Relaxed structures: BaSr3Sb2O

In BaSr3Sb2O, a fraction x of the Sr atoms was replaced by Pb. Every composition used one cell of 7 atoms with 3 of these sites, and the atoms and the lattice relaxed.

BaSr3Sb2O (I4mm), relaxed in LDA (Quantum ESPRESSO):
{"group": "I4mm", "cell": {"a": 4.905, "c": 17.365}, "sites": [["Ba", "2a", 0, 0, 0.9988], ["O", "2a", 0, 0, 0.8067], ["Sb", "2a", 0, 0, 0.1901], ["Sb", "2a", 0, 0, 0.4589], ["Sr", "2a", 0, 0, 0.6622], ["Sr", "4b", 0, 0.5, 0.3219]]}

BaSr3Sb2O (I4mm), relaxed in r2SCAN0+SOC (our DFT code):
{"group": "I4mm", "cell": {"a": 5.006, "c": 17.784}, "sites": [["Ba", "2a", 0, 0, 0.999], ["O", "2a", 0, 0, 0.8073], ["Sb", "2a", 0, 0, 0.1901], ["Sb", "2a", 0, 0, 0.4582], ["Sr", "2a", 0, 0, 0.6628], ["Sr", "4b", 0, 0.5, 0.3216]]}

BaSr2PbSb2O (I4mm), unstable to distortion according to a learned potential, relaxed in PBEsol (our DFT code):
{"group": "I4mm", "cell": {"a": 4.94, "c": 17.219}, "sites": [["Ba", "2a", 0, 0, 0.992], ["O", "2a", 0, 0, 0.8403], ["Pb", "2a", 0, 0, 0.6409], ["Sb", "2a", 0, 0, 0.1864], ["Sb", "2a", 0, 0, 0.4625], ["Sr", "4b", 0, 0.5, 0.3192]]}

BaSr2PbSb2O (I4mm), unstable to distortion according to a learned potential, relaxed in r2SCAN (our DFT code):
{"group": "I4mm", "cell": {"a": 5.009, "c": 17.417}, "sites": [["Ba", "2a", 0, 0, 0.9921], ["O", "2a", 0, 0, 0.8401], ["Pb", "2a", 0, 0, 0.6398], ["Sb", "2a", 0, 0, 0.1872], ["Sb", "2a", 0, 0, 0.4628], ["Sr", "4b", 0, 0.5, 0.3193]]}

BaSr2PbSb2O (I4mm), unstable to distortion according to a learned potential, relaxed in LDA (Quantum ESPRESSO):
{"group": "I4mm", "cell": {"a": 4.881, "c": 17.034}, "sites": [["Ba", "2a", 0, 0, 0.9927], ["O", "2a", 0, 0, 0.8393], ["Pb", "2a", 0, 0, 0.6415], ["Sb", "2a", 0, 0, 0.1866], ["Sb", "2a", 0, 0, 0.4624], ["Sr", "4b", 0, 0.5, 0.319]]}

BaSr2PbSb2O (I4mm), unstable to distortion according to a learned potential, relaxed in r2SCAN0+SOC (our DFT code):
{"group": "I4mm", "cell": {"a": 4.996, "c": 17.327}, "sites": [["Ba", "2a", 0, 0, 0.9922], ["O", "2a", 0, 0, 0.8409], ["Pb", "2a", 0, 0, 0.639], ["Sb", "2a", 0, 0, 0.1871], ["Sb", "2a", 0, 0, 0.4638], ["Sr", "4b", 0, 0.5, 0.3188]]}

BaSrPb2Sb2O (Imm2), unstable to distortion according to a learned potential, relaxed in PBEsol (our DFT code):
{"group": "Imm2", "cell": {"a": 4.775, "b": 5.023, "c": 17.255}, "sites": [["Ba", "2b", 0, 0.5, 0.9909], ["O", "2b", 0, 0.5, 0.8437], ["Pb", "2a", 0, 0, 0.8231], ["Pb", "2b", 0, 0.5, 0.6397], ["Sb", "2b", 0, 0.5, 0.1869], ["Sb", "2b", 0, 0.5, 0.4612], ["Sr", "2a", 0, 0, 0.315]]}

BaSrPb2Sb2O (Imm2), unstable to distortion according to a learned potential, relaxed in r2SCAN (our DFT code):
{"group": "Imm2", "cell": {"a": 4.854, "b": 5.085, "c": 17.448}, "sites": [["Ba", "2a", 0, 0, 0.9906], ["O", "2a", 0, 0, 0.8427], ["Pb", "2a", 0, 0, 0.639], ["Pb", "2b", 0, 0.5, 0.8223], ["Sb", "2a", 0, 0, 0.1877], ["Sb", "2a", 0, 0, 0.4625], ["Sr", "2b", 0, 0.5, 0.3158]]}

BaSrPb2Sb2O (Imm2), unstable to distortion according to a learned potential, relaxed in LDA (Quantum ESPRESSO):
{"group": "Imm2", "cell": {"a": 4.72, "b": 4.961, "c": 17.083}, "sites": [["Ba", "2b", 0, 0.5, 0.9918], ["O", "2b", 0, 0.5, 0.8428], ["Pb", "2a", 0, 0, 0.8232], ["Pb", "2b", 0, 0.5, 0.6401], ["Sb", "2b", 0, 0.5, 0.187], ["Sb", "2b", 0, 0.5, 0.4612], ["Sr", "2a", 0, 0, 0.3145]]}

BaPb3Sb2O (I4mm), unstable to distortion according to a learned potential, relaxed in PBEsol (our DFT code):
{"group": "I4mm", "cell": {"a": 4.913, "c": 16.91}, "sites": [["Ba", "2a", 0, 0, 0.9901], ["O", "2a", 0, 0, 0.8406], ["Pb", "2a", 0, 0, 0.6413], ["Pb", "4b", 0, 0.5, 0.3191], ["Sb", "2a", 0, 0, 0.1904], ["Sb", "2a", 0, 0, 0.4602]]}

BaPb3Sb2O (I4mm), unstable to distortion according to a learned potential, relaxed in r2SCAN (our DFT code):
{"group": "I4mm", "cell": {"a": 4.978, "c": 17.14}, "sites": [["Ba", "2a", 0, 0, 0.9894], ["O", "2a", 0, 0, 0.8401], ["Pb", "2a", 0, 0, 0.6402], ["Pb", "4b", 0, 0.5, 0.3188], ["Sb", "2a", 0, 0, 0.1913], ["Sb", "2a", 0, 0, 0.462]]}

BaPb3Sb2O (I4mm), unstable to distortion according to a learned potential, relaxed in LDA (Quantum ESPRESSO):
{"group": "I4mm", "cell": {"a": 4.859, "c": 16.736}, "sites": [["Ba", "2a", 0, 0, 0.9909], ["O", "2a", 0, 0, 0.8393], ["Pb", "2a", 0, 0, 0.6415], ["Pb", "4b", 0, 0.5, 0.319], ["Sb", "2a", 0, 0, 0.1906], ["Sb", "2a", 0, 0, 0.4603]]}

BaPb3Sb2O (I4mm), unstable to distortion according to a learned potential, relaxed in r2SCAN0+SOC (our DFT code):
{"group": "I4mm", "cell": {"a": 4.962, "c": 17.007}, "sites": [["Ba", "2a", 0, 0, 0.9892], ["O", "2a", 0, 0, 0.8408], ["Pb", "2a", 0, 0, 0.6381], ["Pb", "4b", 0, 0.5, 0.3177], ["Sb", "2a", 0, 0, 0.1941], ["Sb", "2a", 0, 0, 0.463]]}
